Relaxed structures from a DFT study of the reaction H2O → OH* + H* (dissociative adsorption) on bare Rh(111)

They can include metastable forms and reference structures, such as a clean host or a free molecule. Learned potentials proposed many of the starting structures, and made any amorphous part.

A slab (H2ORh64, net moment 0.8 μB), relaxed in r2SCAN+rVV10 with the first 32 atoms held:
67
Lattice="10.7142 0 0 -5.3571 9.2788 0 0 0 22.5" pbc="T T F"
Rh 0 1.546 6
Rh 2.679 1.546 6
Rh 5.357 1.546 6
Rh 8.036 1.546 6
Rh -1.339 3.866 6
Rh 1.339 3.866 6
Rh 4.018 3.866 6
Rh 6.696 3.866 6
Rh -2.679 6.186 6
Rh 0 6.186 6
Rh 2.679 6.186 6
Rh 5.357 6.186 6
Rh -4.018 8.506 6
Rh -1.339 8.506 6
Rh 1.339 8.506 6
Rh 4.018 8.506 6
Rh 1.339 0.773 8.187
Rh 4.018 0.773 8.187
Rh 6.696 0.773 8.187
Rh 9.375 0.773 8.187
Rh 0 3.093 8.187
Rh 2.679 3.093 8.187
Rh 5.357 3.093 8.187
Rh 8.036 3.093 8.187
Rh -1.339 5.413 8.187
Rh 1.339 5.413 8.187
Rh 4.018 5.413 8.187
Rh 6.696 5.413 8.187
Rh -2.679 7.732 8.187
Rh 0 7.732 8.187
Rh 2.679 7.732 8.187
Rh 5.357 7.732 8.187
Rh 0 0 10.341
Rh 2.68 0 10.337
Rh 8.034 0.001 10.338
Rh 1.339 2.321 10.336
Rh 9.372 2.319 10.34
Rh 0 4.639 10.34
Rh 2.679 4.639 10.337
Rh 5.357 4.638 10.339
Rh 8.034 4.638 10.339
Rh -4.019 6.96 10.341
Rh -1.339 6.959 10.336
Rh 1.338 6.959 10.337
Rh 4.019 6.96 10.341
Rh 5.356 0.005 10.354
Rh 4.022 2.317 10.354
Rh 6.688 2.315 10.358
Rh 0.002 1.547 12.499
Rh 2.665 1.545 12.492
Rh 8.049 1.545 12.494
Rh -1.337 3.867 12.5
Rh 1.338 3.866 12.5
Rh 4.011 3.878 12.493
Rh 6.703 3.878 12.494
Rh -2.677 6.187 12.499
Rh 0 6.184 12.5
Rh 2.678 6.186 12.499
Rh 5.357 6.187 12.5
Rh -4.017 8.506 12.501
Rh -1.347 8.494 12.492
Rh 1.346 8.493 12.493
Rh 4.019 8.505 12.5
Rh 5.362 1.549 12.561
O 5.31 1.517 14.814
H 5.221 0.571 15.005
H 4.442 1.901 15.007

A slab (H2ORh64, net moment 0.8 μB), relaxed in r2SCAN+rVV10 with the first 32 atoms held:
67
Lattice="10.7142 0 0 -5.3571 9.2788 0 0 0 22.5" pbc="T T F"
Rh 0 1.546 6
Rh 2.679 1.546 6
Rh 5.357 1.546 6
Rh 8.036 1.546 6
Rh -1.339 3.866 6
Rh 1.339 3.866 6
Rh 4.018 3.866 6
Rh 6.696 3.866 6
Rh -2.679 6.186 6
Rh 0 6.186 6
Rh 2.679 6.186 6
Rh 5.357 6.186 6
Rh -4.018 8.506 6
Rh -1.339 8.506 6
Rh 1.339 8.506 6
Rh 4.018 8.506 6
Rh 1.339 0.773 8.187
Rh 4.018 0.773 8.187
Rh 6.696 0.773 8.187
Rh 9.375 0.773 8.187
Rh 0 3.093 8.187
Rh 2.679 3.093 8.187
Rh 5.357 3.093 8.187
Rh 8.036 3.093 8.187
Rh -1.339 5.413 8.187
Rh 1.339 5.413 8.187
Rh 4.018 5.413 8.187
Rh 6.696 5.413 8.187
Rh -2.679 7.732 8.187
Rh 0 7.732 8.187
Rh 2.679 7.732 8.187
Rh 5.357 7.732 8.187
Rh 0 0 10.341
Rh 2.68 0 10.338
Rh 8.034 0.001 10.338
Rh -1.34 2.32 10.337
Rh 1.34 2.32 10.337
Rh -2.678 4.639 10.336
Rh 0 4.639 10.34
Rh 2.678 4.639 10.337
Rh 5.357 4.638 10.337
Rh -4.019 6.96 10.341
Rh -1.339 6.961 10.339
Rh 1.338 6.961 10.34
Rh 4.019 6.96 10.341
Rh 5.357 0.009 10.358
Rh 4.022 2.317 10.354
Rh 6.691 2.317 10.353
Rh 0 1.547 12.499
Rh 2.664 1.547 12.493
Rh 8.05 1.547 12.493
Rh -1.338 3.867 12.501
Rh 1.338 3.867 12.5
Rh 4.012 3.878 12.493
Rh 6.703 3.878 12.492
Rh -2.679 6.184 12.499
Rh 0 6.183 12.499
Rh 2.679 6.184 12.499
Rh 5.357 6.185 12.501
Rh -4.019 8.505 12.501
Rh -1.347 8.494 12.494
Rh 1.347 8.494 12.495
Rh 4.019 8.505 12.5
Rh 5.357 1.54 12.561
O 5.358 1.594 14.814
H 4.57 2.12 15.013
H 6.11 2.173 15.01

A slab (H2ORh64, net moment 0.9 μB), relaxed in r2SCAN+rVV10 with the first 32 atoms held:
67
Lattice="10.7142 0 0 -5.3571 9.2788 0 0 0 22.5" pbc="T T F"
Rh 0 1.546 6
Rh 2.679 1.546 6
Rh 5.357 1.546 6
Rh 8.036 1.546 6
Rh -1.339 3.866 6
Rh 1.339 3.866 6
Rh 4.018 3.866 6
Rh 6.696 3.866 6
Rh -2.679 6.186 6
Rh 0 6.186 6
Rh 2.679 6.186 6
Rh 5.357 6.186 6
Rh -4.018 8.506 6
Rh -1.339 8.506 6
Rh 1.339 8.506 6
Rh 4.018 8.506 6
Rh 1.339 0.773 8.187
Rh 4.018 0.773 8.187
Rh 6.696 0.773 8.187
Rh 9.375 0.773 8.187
Rh 0 3.093 8.187
Rh 2.679 3.093 8.187
Rh 5.357 3.093 8.187
Rh 8.036 3.093 8.187
Rh -1.339 5.413 8.187
Rh 1.339 5.413 8.187
Rh 4.018 5.413 8.187
Rh 6.696 5.413 8.187
Rh -2.679 7.732 8.187
Rh 0 7.732 8.187
Rh 2.679 7.732 8.187
Rh 5.357 7.732 8.187
Rh 2.68 0.003 10.347
Rh 8.032 0.001 10.338
Rh 1.34 2.319 10.336
Rh 4.02 2.317 10.348
Rh 6.693 2.318 10.328
Rh 9.373 2.319 10.337
Rh -0.01 4.642 10.332
Rh 2.68 4.638 10.332
Rh 5.359 4.634 10.344
Rh -1.346 6.962 10.34
Rh 1.331 6.966 10.333
Rh 4.018 6.959 10.337
Rh 6.694 6.959 10.341
Rh -5.354 9.278 10.339
Rh 5.352 0.026 10.386
Rh 8.014 4.629 10.374
Rh 0.008 1.544 12.495
Rh 8.08 1.519 12.481
Rh 2.641 1.557 12.524
Rh -1.323 3.87 12.494
Rh 1.331 3.871 12.492
Rh 3.97 3.905 12.473
Rh -2.685 6.182 12.499
Rh 0.001 6.185 12.493
Rh 2.67 6.19 12.493
Rh 5.349 6.196 12.5
Rh -4.029 8.496 12.505
Rh -1.343 8.476 12.525
Rh 1.356 8.482 12.499
Rh 4.022 8.496 12.496
Rh 5.405 1.561 12.601
Rh 6.712 3.859 12.552
H 4.007 0.76 13.483
O 6.108 2.748 14.195
H 5.391 3.155 14.703

A slab (H2ORh64, net moment 0.9 μB), relaxed in r2SCAN+rVV10 with the first 32 atoms held:
67
Lattice="10.7142 0 0 -5.3571 9.2788 0 0 0 22.5" pbc="T T F"
Rh 0 1.546 6
Rh 2.679 1.546 6
Rh 5.357 1.546 6
Rh 8.036 1.546 6
Rh -1.339 3.866 6
Rh 1.339 3.866 6
Rh 4.018 3.866 6
Rh 6.696 3.866 6
Rh -2.679 6.186 6
Rh 0 6.186 6
Rh 2.679 6.186 6
Rh 5.357 6.186 6
Rh -4.018 8.506 6
Rh -1.339 8.506 6
Rh 1.339 8.506 6
Rh 4.018 8.506 6
Rh 1.339 0.773 8.187
Rh 4.018 0.773 8.187
Rh 6.696 0.773 8.187
Rh 9.375 0.773 8.187
Rh 0 3.093 8.187
Rh 2.679 3.093 8.187
Rh 5.357 3.093 8.187
Rh 8.036 3.093 8.187
Rh -1.339 5.413 8.187
Rh 1.339 5.413 8.187
Rh 4.018 5.413 8.187
Rh 6.696 5.413 8.187
Rh -2.679 7.732 8.187
Rh 0 7.732 8.187
Rh 2.679 7.732 8.187
Rh 5.357 7.732 8.187
Rh 0 0.001 10.337
Rh 2.679 0.004 10.335
Rh 5.358 0.003 10.331
Rh 8.033 0.002 10.338
Rh 1.349 2.324 10.334
Rh 6.696 2.32 10.344
Rh 9.367 2.317 10.344
Rh -2.68 4.64 10.336
Rh 0.007 4.645 10.333
Rh 2.684 4.643 10.338
Rh 5.359 4.636 10.347
Rh -1.339 6.959 10.335
Rh 4.019 6.962 10.34
Rh 6.694 6.958 10.339
Rh 4.044 2.31 10.388
Rh 1.341 6.984 10.375
Rh 2.652 1.541 12.501
Rh 0.011 1.552 12.494
Rh 8.09 1.566 12.488
Rh -1.331 3.874 12.493
Rh 1.339 3.867 12.494
Rh 3.994 3.884 12.524
Rh 6.722 3.899 12.519
Rh -2.681 6.183 12.497
Rh -0.005 6.173 12.496
Rh 2.678 6.194 12.498
Rh 5.355 6.2 12.504
Rh -4.025 8.508 12.498
Rh -1.388 8.48 12.479
Rh 1.321 8.494 12.546
Rh 4.035 8.504 12.495
Rh 5.344 1.499 12.596
H 5.346 3.123 13.478
O 6.294 0.449 14.169
H 5.645 0.048 14.763

A slab (H2ORh64, net moment 1.1 μB), relaxed in r2SCAN+rVV10 with the first 32 atoms held:
67
Lattice="10.7142 0 0 -5.3571 9.2788 0 0 0 22.5" pbc="T T F"
Rh 0 1.546 6
Rh 2.679 1.546 6
Rh 5.357 1.546 6
Rh 8.036 1.546 6
Rh -1.339 3.866 6
Rh 1.339 3.866 6
Rh 4.018 3.866 6
Rh 6.696 3.866 6
Rh -2.679 6.186 6
Rh 0 6.186 6
Rh 2.679 6.186 6
Rh 5.357 6.186 6
Rh -4.018 8.506 6
Rh -1.339 8.506 6
Rh 1.339 8.506 6
Rh 4.018 8.506 6
Rh 1.339 0.773 8.187
Rh 4.018 0.773 8.187
Rh 6.696 0.773 8.187
Rh 9.375 0.773 8.187
Rh 0 3.093 8.187
Rh 2.679 3.093 8.187
Rh 5.357 3.093 8.187
Rh 8.036 3.093 8.187
Rh -1.339 5.413 8.187
Rh 1.339 5.413 8.187
Rh 4.018 5.413 8.187
Rh 6.696 5.413 8.187
Rh -2.679 7.732 8.187
Rh 0 7.732 8.187
Rh 2.679 7.732 8.187
Rh 5.357 7.732 8.187
Rh 2.68 0 10.339
Rh 5.357 0.001 10.33
Rh 8.035 0 10.327
Rh 1.34 2.32 10.334
Rh 6.694 2.32 10.33
Rh 0.001 4.638 10.333
Rh 2.678 4.637 10.333
Rh 5.357 4.638 10.339
Rh 8.031 4.639 10.338
Rh -4.018 6.959 10.339
Rh -1.341 6.963 10.338
Rh 4.018 6.96 10.338
Rh 5.356 9.277 10.338
Rh 4.039 2.307 10.387
Rh 9.352 2.307 10.379
Rh 1.338 6.985 10.379
Rh 0.008 1.549 12.497
Rh 2.642 1.538 12.531
Rh 8.072 1.565 12.526
Rh -1.335 3.875 12.497
Rh 1.324 3.875 12.491
Rh 4.006 3.901 12.531
Rh 6.706 3.909 12.491
Rh -2.678 6.185 12.498
Rh -0.006 6.178 12.497
Rh 2.68 6.177 12.497
Rh 5.354 6.185 12.499
Rh -4.019 8.508 12.499
Rh -1.371 8.476 12.491
Rh 1.341 8.464 12.528
Rh 4.048 8.488 12.491
Rh 5.341 1.556 12.563
H 3.994 2.334 13.51
O 6.739 0.746 13.98
H 6.74 0.74 14.943

A slab (H2ORh64, net moment 1.2 μB), relaxed in r2SCAN+rVV10 with the first 32 atoms held:
67
Lattice="10.7142 0 0 -5.3571 9.2788 0 0 0 22.5" pbc="T T F"
Rh 0 1.546 6
Rh 2.679 1.546 6
Rh 5.357 1.546 6
Rh 8.036 1.546 6
Rh -1.339 3.866 6
Rh 1.339 3.866 6
Rh 4.018 3.866 6
Rh 6.696 3.866 6
Rh -2.679 6.186 6
Rh 0 6.186 6
Rh 2.679 6.186 6
Rh 5.357 6.186 6
Rh -4.018 8.506 6
Rh -1.339 8.506 6
Rh 1.339 8.506 6
Rh 4.018 8.506 6
Rh 1.339 0.773 8.187
Rh 4.018 0.773 8.187
Rh 6.696 0.773 8.187
Rh 9.375 0.773 8.187
Rh 0 3.093 8.187
Rh 2.679 3.093 8.187
Rh 5.357 3.093 8.187
Rh 8.036 3.093 8.187
Rh -1.339 5.413 8.187
Rh 1.339 5.413 8.187
Rh 4.018 5.413 8.187
Rh 6.696 5.413 8.187
Rh -2.679 7.732 8.187
Rh 0 7.732 8.187
Rh 2.679 7.732 8.187
Rh 5.357 7.732 8.187
Rh 5.36 0.003 10.346
Rh 8.034 0.001 10.346
Rh 10.712 0.002 10.339
Rh 1.339 2.32 10.328
Rh 4.021 2.318 10.33
Rh 6.695 2.316 10.345
Rh 9.374 2.317 10.339
Rh 2.679 4.639 10.328
Rh 8.035 4.638 10.334
Rh -4.018 6.959 10.332
Rh -1.339 6.96 10.334
Rh 1.341 6.961 10.339
Rh 4.016 6.961 10.34
Rh 2.68 0.025 10.378
Rh 0.023 4.626 10.377
Rh 5.337 4.625 10.378
Rh -0.027 1.528 12.492
Rh 2.676 1.506 12.526
Rh 5.36 1.545 12.517
Rh 8.061 1.564 12.526
Rh -1.35 3.871 12.496
Rh 1.303 3.887 12.527
Rh 4.052 3.889 12.525
Rh 6.707 3.883 12.501
Rh -2.679 6.186 12.495
Rh -0.01 6.192 12.496
Rh 2.681 6.219 12.491
Rh 5.366 6.194 12.498
Rh -4.02 8.494 12.498
Rh -1.349 8.488 12.501
Rh 1.337 8.475 12.527
Rh 4.032 8.498 12.503
H 6.703 0.768 13.494
O 2.676 3.094 13.963
H 2.673 3.092 14.926
